Relaxed point defects in HfAl4C4 (P-3m1)

Each is one defect in a periodic cell, named by the atoms that it adds and removes. Nearby atoms may have rearranged, and its site needn't be the most stable one. Unless it was free, the lattice is the bulk crystal's, which may come from another functional.

Se in place of one C atom (Al56C55Hf14Se), relaxed in r2SCAN:
126
Lattice="-8.315 -2.8804 0 1.663 8.6412 0 4.989 14.402 -21.9239" pbc="T T T"
C -3.321 11.519 -21.908
C -1.664 14.403 -21.895
C 1.662 14.402 -21.883
C 0 17.287 -21.906
C 3.327 17.283 -21.895
C 1.657 20.16 -21.906
C 4.989 20.161 -21.895
Hf -0.001 19.204 -20.578
Hf 0.008 13.445 -20.546
Hf 3.319 13.45 -20.546
Hf -1.664 16.323 -20.547
Hf 1.659 16.315 -20.547
Hf 4.987 16.324 -20.546
Hf 3.326 19.205 -20.547
C -1.662 12.482 -19.183
C 1.663 12.478 -19.19
C -0.001 15.364 -19.188
C 3.33 15.361 -19.19
C -1.663 18.242 -19.183
C 1.664 18.241 -19.183
C 4.99 18.242 -19.195
Al -3.318 11.517 -18.284
Al -0.008 11.516 -18.284
Al -1.662 14.398 -18.283
Al 1.663 14.402 -18.282
Al 0 17.291 -18.284
Al 3.322 17.284 -18.284
Al 4.993 20.165 -18.283
C -3.325 11.521 -16.356
C 0.001 11.522 -16.356
C 3.326 11.52 -16.357
C -1.662 14.403 -16.357
C 1.664 14.402 -16.358
C 0.001 17.282 -16.356
C 3.328 17.282 -16.357
Al -3.325 9.601 -16.043
Al 0.001 9.601 -16.043
Al -1.662 12.482 -16.043
Al 1.663 12.481 -16.042
Al 0.001 15.363 -16.043
Al 3.328 15.362 -16.043
Al 4.99 18.242 -16.041
Al -1.662 8.641 -14.22
Al -3.325 11.521 -14.22
Al 0 11.522 -14.219
Al 3.327 11.521 -14.217
Al -1.662 14.402 -14.218
Al 1.664 14.402 -14.217
Al 3.327 17.282 -14.218
C -4.988 6.72 -13.868
C -3.325 9.601 -13.869
C 0.001 9.601 -13.869
C -1.663 12.482 -13.868
C 1.664 12.482 -13.87
C 0.001 15.362 -13.87
C 3.327 15.362 -13.869
Al -4.988 6.717 -11.961
Al -1.662 6.721 -11.963
Al -3.326 9.6 -11.963
Al 0 9.602 -11.963
Al -1.666 12.483 -11.962
Al 1.663 12.481 -11.964
Al 3.329 15.364 -11.962
C -3.327 5.761 -10.963
C -1.663 8.641 -10.966
C 1.664 8.641 -10.963
C -3.326 11.522 -10.963
C 0 11.521 -10.967
C 3.326 11.521 -10.967
C 1.663 14.402 -10.967
Al -4.989 4.801 -9.968
Al -3.326 7.68 -9.985
Al 0.001 7.681 -9.985
Al -1.664 10.562 -9.985
Al 1.663 10.561 -9.985
Al -0.001 13.442 -9.985
Al 3.326 13.442 -9.985
C -4.99 4.801 -8.053
C -1.661 4.799 -8.075
C -3.327 7.686 -8.074
C -0.005 7.679 -8.074
C -1.659 10.559 -8.074
C 1.663 10.564 -8.075
C 3.323 13.441 -8.075
Al -4.989 2.877 -7.726
Al -3.324 5.763 -7.726
Al -0.001 5.761 -7.749
Al -4.99 8.642 -7.749
Al -1.663 8.641 -7.749
Al 1.659 8.643 -7.726
Al 0 11.522 -7.749
Al -6.671 1.912 -5.929
Al -4.99 4.801 -5.868
Al -1.647 4.789 -5.93
Al -3.331 7.703 -5.927
Al -0.017 7.667 -5.927
Al -1.643 10.554 -5.927
Al 1.664 10.582 -5.929
C -4.989 2.853 -5.6
C -1.663 2.881 -5.562
C -3.303 5.775 -5.6
C 0 5.76 -5.561
C -4.99 8.641 -5.562
C 1.638 8.655 -5.599
C -1.664 8.641 -5.548
Al -4.993 2.488 -3.728
Al -2.984 5.955 -3.728
Al 1.324 8.841 -3.728
Al -6.678 -0.041 -3.619
Al -1.687 2.923 -3.62
Al 0.049 5.76 -3.619
Al -1.664 8.642 -3.599
Se -4.989 4.801 -2.963
C -6.654 1.888 -2.7
C -3.322 1.904 -2.695
C -0.029 1.939 -2.7
C -1.635 4.816 -2.699
C -3.314 7.695 -2.695
C -0.019 7.686 -2.694
Hf -1.666 0.95 -1.275
Hf -4.978 0.963 -1.274
Hf 0 3.841 -1.319
Hf -1.67 6.729 -1.275
Hf -6.743 3.79 -1.216
Hf -3.235 3.788 -1.217
Hf -4.989 6.826 -1.215
